Relaxed structures: In0.75Ga0.25As0.4375P0.5625/In0.3125Al0.6875As on InP(001)

Each layer is strained to the substrate's lattice, and an alloy is one quasirandom cell.

A superlattice of the two layers (Al15As35Ga6In27P13), relaxed in r2SCAN:
96
Lattice="8.3226 0 0 0 8.3226 0 0 0 34.6012" pbc="T T T"
In 0.025 8.259 0.726
In 4.172 4.211 0.798
In 8.313 4.226 0.794
In 4.134 8.279 0.814
As 2.081 4.252 2.349
P 6.242 4.261 2.268
As 6.273 8.234 2.317
As 2.046 8.227 2.385
In 6.27 2.155 3.714
Ga 6.221 6.172 3.678
In 2.042 2.098 3.839
Ga 2.106 6.218 3.777
P 4.191 6.217 4.983
As 8.297 6.131 5.093
P 4.202 2.089 5.169
P 8.269 2.199 5.293
In 4.238 8.262 6.509
In 4.185 4.206 6.561
Ga 8.289 4.176 6.625
In 8.246 8.308 6.577
P 1.992 4.169 7.908
As 2.102 0.003 7.995
P 6.32 4.262 8.007
P 6.219 8.216 8.095
In 6.227 2.098 9.421
In 2.1 6.178 9.45
Ga 6.222 6.219 9.394
In 2.096 2.155 9.468
P 4.284 6.2 10.78
As 8.204 6.235 10.847
P 4.181 2.112 10.922
As 8.304 2.084 11.006
In 4.198 8.273 12.28
In 4.245 4.204 12.365
In 8.242 4.222 12.491
In 8.297 8.258 12.488
As 2.12 4.258 13.886
As 2.157 8.218 13.924
P 6.199 4.249 13.987
As 6.17 8.232 14
Ga 2.17 6.213 15.335
In 2.121 2.098 15.37
In 6.2 2.133 15.415
Ga 6.149 6.179 15.36
As 0.019 6.227 16.588
P 4.137 6.129 16.727
P 0.013 2.083 16.785
P 4.145 2.187 16.917
In 0.039 4.177 18.207
Al 4.131 4.202 18.183
In 0.031 8.298 18.183
In 4.135 8.271 18.175
As 6.142 4.274 19.598
As 2.188 4.178 19.727
As 6.243 8.223 19.689
As 2.086 8.317 19.801
Al 2.103 2.099 21.106
In 6.22 2.108 21.08
Al 2.096 6.232 21.116
Al 6.23 6.227 21.071
As 8.302 6.232 22.438
As 0.09 2.091 22.537
As 4.185 6.244 22.461
As 4.069 2.082 22.575
Al 4.168 4.194 23.848
Al 8.316 4.189 23.84
Al 8.316 8.295 23.845
Al 4.168 8.293 23.853
As 2.08 4.274 25.145
As 6.231 0.002 25.239
As 6.242 4.162 25.215
As 2.089 8.216 25.17
In 2.1 2.098 26.6
Al 6.226 2.097 26.604
Al 2.095 6.229 26.6
Al 6.227 6.229 26.598
As 0.009 6.241 27.896
As 8.223 2.081 28.006
As 4.15 6.146 27.978
As 4.263 2.179 28.086
In 0.004 4.196 29.519
Al 4.164 4.193 29.499
In 0.01 8.289 29.514
In 4.155 8.295 29.503
As 2.189 4.156 31.001
As 6.137 4.274 30.956
As 6.24 8.221 31.046
As 2.086 0.014 31.108
Al 2.102 2.111 32.433
In 6.227 2.105 32.437
Al 2.107 6.221 32.387
Al 6.217 6.227 32.423
As 0.009 6.209 33.695
As 4.153 6.247 33.765
As 0.105 2.11 33.862
As 4.06 2.082 33.902
